Relaxed structures: Pm-3m KZnF3(100) on Pnma PbBi2S4(001)

3 cells of KZnF3(100) on 1 of PbBi2S4(001), with [010] along [010]; the film is strained by +1.2% and −2.9% in the plane and +0.9% along its normal. The learned potential PET-MAD placed the film on the substrate, for up to three pairs of terminations. DFT then relaxed up to 6 Å on each side of the interface, with the rest of the substrate held and the rest of the film rigid, and the same atoms of each slab alone.

The interface (16 Bi, 45 F, 15 K, 8 Pb, 32 S and 15 Zn atoms), relaxed in r2SCAN+rVV10:
131
Lattice="4.0817 0 0 0 11.7526 0 0 0 61.44" pbc="T T F"
S 1.02 11.451 6.638
S 3.063 3.12 6.89
Pb 1.024 8.902 7.843
Bi 3.062 0.795 8.038
Bi 1.026 4.331 8.399
S 3.059 6.433 8.351
S 3.061 9.724 9.598
S 1.018 1.959 9.97
Bi 3.064 6.978 11.01
S 1.022 5.214 11.114
Bi 1.02 10.943 11.429
Pb 3.061 2.912 11.976
S 1.02 8.674 12.669
S 3.061 0.205 12.861
S 3.061 6.081 13.928
S 1.02 2.798 14.12
Pb 3.061 8.789 14.813
Bi 1.02 5.085 15.446
Bi 3.061 1.201 15.61
S 1.02 11.126 15.698
S 1.02 7.811 16.847
S 3.061 3.942 17.205
S 3.061 0.627 18.353
Bi 1.02 10.552 18.442
Bi 3.061 6.668 18.606
Pb 1.02 2.964 19.239
S 3.061 8.954 19.932
S 1.02 5.671 20.124
S 1.02 11.547 21.191
S 3.061 3.078 21.383
Pb 1.02 8.84 22.076
Bi 3.061 0.791 22.709
Bi 1.02 4.675 22.873
S 3.061 6.503 22.962
S 3.061 9.818 24.11
S 1.02 1.934 24.468
S 1.02 5.25 25.616
Bi 3.061 7.077 25.705
Bi 1.02 10.961 25.869
Pb 3.061 2.912 26.502
S 1.02 8.674 27.195
S 3.061 0.205 27.387
S 3.061 6.081 28.454
S 1.02 2.798 28.646
Pb 3.061 8.789 29.339
Bi 1.02 5.045 29.933
S 1.023 11.169 30.248
Bi 3.064 1.238 30.272
S 1.015 7.912 31.231
S 3.065 3.754 31.7
Bi 3.061 6.614 32.913
Bi 1.021 10.379 32.883
S 3.066 0.585 33.118
Pb 1.025 2.949 33.809
S 3.064 8.886 34.152
S 1.012 5.675 34.367
F 3.085 2.975 35.643
F 1.036 1.198 36.242
Zn 3.077 1.019 36.374
Zn 3.077 8.739 36.497
F 3.078 10.86 36.544
Zn 3.09 4.772 36.604
F 3.076 6.688 36.726
F 1.036 8.76 36.682
F 1.047 4.475 36.854
F 3.08 1.145 38.399
K 1.041 10.717 38.42
K 1.04 6.789 38.501
F 3.077 8.803 38.527
F 3.086 4.598 38.589
K 1.043 2.828 38.73
F 1.04 0.873 40.518
Zn 3.081 0.901 40.534
F 3.081 6.78 40.507
Zn 3.08 8.751 40.534
F 3.08 10.727 40.487
F 1.041 4.821 40.598
Zn 3.082 4.823 40.579
F 1.039 8.756 40.577
F 3.081 2.839 40.657
F 3.082 0.903 42.58
K 1.041 2.861 42.58
F 3.082 4.82 42.58
K 1.041 6.779 42.58
F 3.082 8.738 42.58
K 1.041 10.697 42.58
F 1.041 0.903 44.616
Zn 3.082 0.903 44.616
F 3.082 2.861 44.616
F 1.041 4.82 44.616
Zn 3.082 4.82 44.616
F 3.082 6.779 44.616
F 1.041 8.738 44.616
Zn 3.082 8.738 44.616
F 3.082 10.697 44.616
F 3.082 0.903 46.652
K 1.041 2.861 46.652
F 3.082 4.82 46.652
K 1.041 6.779 46.652
F 3.082 8.738 46.652
K 1.041 10.697 46.652
F 1.041 0.903 48.688
Zn 3.082 0.903 48.688
F 3.082 2.861 48.688
F 1.041 4.82 48.688
Zn 3.082 4.82 48.688
F 3.082 6.779 48.688
F 1.041 8.738 48.688
Zn 3.082 8.738 48.688
F 3.082 10.697 48.688
F 3.08 0.902 50.718
K 1.039 2.858 50.687
F 3.08 4.819 50.718
K 1.039 6.775 50.687
F 3.08 8.737 50.718
K 1.039 10.693 50.687
F 1.037 0.901 52.722
F 3.078 2.862 52.716
F 1.037 4.818 52.722
F 3.078 6.78 52.716
F 1.037 8.736 52.722
F 3.078 10.697 52.716
Zn 3.077 0.903 52.765
Zn 3.077 4.821 52.765
Zn 3.077 8.738 52.765
K 1.038 2.86 54.615
K 1.038 6.778 54.615
K 1.038 10.695 54.615
F 3.076 0.902 54.77
F 3.076 4.819 54.77
F 3.076 8.737 54.77

The strained slab of Pm-3m KZnF3(100) alone (45 F, 15 K and 15 Zn atoms), relaxed in r2SCAN+rVV10:
75
Lattice="4.0817 0 0 0 11.7526 0 0 0 32" pbc="T T F"
F 3.079 2.854 6.802
F 3.079 6.771 6.801
F 3.079 10.688 6.801
F 1.039 0.895 6.933
F 1.039 4.812 6.935
F 1.039 8.73 6.934
Zn 3.08 0.895 6.957
Zn 3.08 4.812 6.958
Zn 3.08 8.73 6.957
F 3.08 0.894 8.946
K 1.039 2.852 8.889
F 3.081 4.813 8.946
K 1.04 6.771 8.889
F 3.081 8.729 8.946
K 1.041 10.688 8.889
F 1.041 0.894 10.965
Zn 3.082 0.893 10.977
F 3.081 2.852 10.96
F 1.041 4.811 10.966
Zn 3.082 4.811 10.978
F 3.081 6.77 10.962
F 1.041 8.729 10.966
Zn 3.082 8.729 10.977
F 3.081 10.688 10.961
F 3.083 0.893 12.998
K 1.043 2.852 12.998
F 3.083 4.811 12.998
K 1.043 6.769 12.998
F 3.083 8.728 12.998
K 1.043 10.687 12.998
F 1.043 0.893 15.034
Zn 3.083 0.893 15.034
F 3.083 2.852 15.034
F 1.043 4.811 15.034
Zn 3.083 4.811 15.034
F 3.083 6.769 15.034
F 1.043 8.728 15.034
Zn 3.083 8.728 15.034
F 3.083 10.687 15.034
F 3.083 0.893 17.07
K 1.043 2.852 17.07
F 3.083 4.811 17.07
K 1.043 6.769 17.07
F 3.083 8.728 17.07
K 1.043 10.687 17.07
F 1.043 0.893 19.106
Zn 3.083 0.893 19.106
F 3.083 2.852 19.106
F 1.043 4.811 19.106
Zn 3.083 4.811 19.106
F 3.083 6.769 19.106
F 1.043 8.728 19.106
Zn 3.083 8.728 19.106
F 3.083 10.687 19.106
F 3.082 0.892 21.136
K 1.041 2.848 21.105
F 3.082 4.809 21.136
K 1.041 6.766 21.105
F 3.082 8.727 21.136
K 1.041 10.683 21.105
F 1.039 0.891 23.14
F 3.08 2.852 23.134
F 1.039 4.809 23.14
F 3.08 6.77 23.134
F 1.039 8.726 23.14
F 3.08 10.687 23.134
Zn 3.079 0.893 23.183
Zn 3.079 4.811 23.183
Zn 3.079 8.729 23.183
K 1.04 2.851 25.033
K 1.04 6.768 25.033
K 1.04 10.686 25.033
F 3.078 0.892 25.189
F 3.078 4.809 25.189
F 3.078 8.727 25.189

The interface (16 Bi, 45 F, 15 K, 8 Pb, 32 S and 15 Zn atoms), relaxed in r2SCAN+rVV10:
131
Lattice="4.0817 0 0 0 11.7526 0 0 0 64" pbc="T T F"
S 1.02 11.451 7.583
S 3.063 3.12 7.836
Pb 1.024 8.902 8.788
Bi 3.062 0.795 8.984
Bi 1.026 4.331 9.345
S 3.059 6.433 9.297
S 3.061 9.724 10.544
S 1.018 1.959 10.916
Bi 3.064 6.978 11.956
S 1.022 5.214 12.06
Bi 1.02 10.943 12.374
Pb 3.061 2.912 12.922
S 1.02 8.674 13.615
S 3.061 0.205 13.806
S 3.061 6.081 14.873
S 1.02 2.798 15.065
Pb 3.061 8.789 15.758
Bi 1.02 5.085 16.392
Bi 3.061 1.201 16.555
S 1.02 11.126 16.644
S 1.02 7.811 17.792
S 3.061 3.942 18.151
S 3.061 0.627 19.299
Bi 1.02 10.552 19.387
Bi 3.061 6.668 19.551
Pb 1.02 2.964 20.185
S 3.061 8.954 20.878
S 1.02 5.671 21.07
S 1.02 11.547 22.136
S 3.061 3.078 22.328
Pb 1.02 8.84 23.021
Bi 3.061 0.791 23.654
Bi 1.02 4.675 23.819
S 3.061 6.503 23.907
S 3.061 9.818 25.055
S 1.02 1.934 25.414
S 1.02 5.25 26.562
Bi 3.061 7.077 26.65
Bi 1.02 10.961 26.814
Pb 3.061 2.912 27.448
S 1.02 8.674 28.141
S 3.061 0.205 28.333
S 3.061 6.081 29.399
S 1.02 2.798 29.591
Pb 3.061 8.789 30.284
Bi 1.02 5.061 30.856
S 1.021 11.13 31.127
Bi 3.061 1.18 31.25
S 1.02 7.862 32.218
S 3.059 3.815 32.714
Bi 1.018 10.331 33.813
S 3.058 0.602 33.975
Bi 3.058 6.715 34.03
Pb 1.015 3.079 34.641
S 3.06 9.015 35.191
S 1.018 5.669 35.478
F 1.002 3.109 37.782
F 0.999 11.063 38.029
K 3.049 1.181 38.105
K 3.039 5.306 38.135
F 0.997 7.265 38.122
K 3.035 9.099 38.283
Zn 1.001 3.224 39.902
F 3.041 3.232 39.91
F 0.999 1.294 40.016
F 0.998 5.161 39.951
Zn 0.999 11.078 40.025
F 3.039 7.123 40.141
Zn 0.998 7.153 40.069
F 3.04 11.1 40.084
F 0.998 9.127 40.194
F 1 3.246 42.013
K 3.039 1.298 42.069
K 3.046 5.162 42.077
F 0.999 7.094 42.076
K 3.038 9.123 42.112
F 1 11.123 42.069
F 1 1.278 44.083
Zn 1 3.237 44.083
F 3.041 3.237 44.083
F 1 5.196 44.083
Zn 1 7.155 44.083
F 3.041 7.155 44.083
F 1 9.114 44.083
Zn 1 11.072 44.083
F 3.041 11.072 44.083
K 3.041 1.278 46.119
F 1 3.237 46.119
K 3.041 5.196 46.119
F 1 7.155 46.119
K 3.041 9.114 46.119
F 1 11.072 46.119
F 1 1.278 48.155
Zn 1 3.237 48.155
F 3.041 3.237 48.155
F 1 5.196 48.155
Zn 1 7.155 48.155
F 3.041 7.155 48.155
F 1 9.114 48.155
Zn 1 11.072 48.155
F 3.041 11.072 48.155
K 3.041 1.278 50.192
F 1 3.237 50.192
K 3.041 5.196 50.192
F 1 7.155 50.192
K 3.041 9.114 50.192
F 1 11.072 50.192
F 0.996 1.28 52.221
Zn 0.997 3.239 52.215
F 3.038 3.237 52.22
F 0.996 5.198 52.221
Zn 0.997 7.157 52.215
F 3.038 7.155 52.22
F 0.996 9.116 52.221
Zn 0.997 11.074 52.215
F 3.038 11.072 52.22
F 0.996 3.237 54.244
F 0.996 7.155 54.244
F 0.996 11.072 54.244
K 3.036 1.278 54.304
K 3.036 5.196 54.304
K 3.036 9.113 54.304
Zn 0.994 3.24 56.239
Zn 0.994 7.157 56.239
Zn 0.994 11.075 56.239
F 3.035 3.239 56.254
F 3.035 7.157 56.254
F 3.035 11.074 56.254
F 0.992 1.28 56.379
F 0.992 5.197 56.379
F 0.992 9.114 56.379

The strained slab of Pm-3m KZnF3(100) alone (45 F, 15 K and 15 Zn atoms), relaxed in r2SCAN+rVV10:
75
Lattice="4.0817 0 0 0 11.7526 0 0 0 32" pbc="T T F"
F 0.996 3.239 6.811
F 0.996 7.157 6.811
F 0.996 11.074 6.811
K 3.038 1.28 6.967
K 3.038 5.197 6.967
K 3.038 9.115 6.967
Zn 0.997 3.24 8.818
Zn 0.997 7.157 8.818
Zn 0.997 11.075 8.818
F 0.997 1.281 8.863
F 3.038 3.238 8.857
F 0.997 5.199 8.863
F 3.038 7.155 8.857
F 0.997 9.116 8.863
F 3.038 11.073 8.857
K 3.041 1.28 10.894
F 0.999 3.239 10.863
K 3.041 5.197 10.894
F 0.999 7.156 10.863
K 3.041 9.115 10.894
F 0.999 11.074 10.863
F 1 1.281 12.893
Zn 1 3.24 12.893
F 3.041 3.24 12.893
F 1 5.199 12.893
Zn 1 7.158 12.893
F 3.041 7.158 12.893
F 1 9.116 12.893
Zn 1 11.075 12.893
F 3.041 11.075 12.893
K 3.041 1.281 14.929
F 1 3.24 14.929
K 3.041 5.199 14.929
F 1 7.158 14.929
K 3.041 9.116 14.929
F 1 11.075 14.929
F 1 1.281 16.965
Zn 1 3.24 16.965
F 3.041 3.24 16.965
F 1 5.199 16.965
Zn 1 7.158 16.965
F 3.041 7.158 16.965
F 1 9.116 16.965
Zn 1 11.075 16.965
F 3.041 11.075 16.965
K 3.041 1.281 19.001
F 1 3.24 19.001
K 3.041 5.199 19.001
F 1 7.158 19.001
K 3.041 9.116 19.001
F 1 11.075 19.001
F 0.996 1.283 21.031
Zn 0.998 3.242 21.024
F 3.039 3.24 21.029
F 0.996 5.201 21.031
Zn 0.998 7.16 21.024
F 3.039 7.158 21.029
F 0.996 9.118 21.031
Zn 0.998 11.077 21.024
F 3.039 11.075 21.029
K 3.037 1.281 23.113
F 0.997 3.24 23.054
K 3.037 5.198 23.113
F 0.997 7.157 23.054
K 3.037 9.116 23.113
F 0.997 11.075 23.054
Zn 0.994 3.242 25.049
Zn 0.994 7.16 25.049
Zn 0.994 11.078 25.049
F 3.035 3.242 25.064
F 3.035 7.16 25.064
F 3.035 11.077 25.064
F 0.993 1.282 25.189
F 0.993 5.2 25.189
F 0.993 9.117 25.189
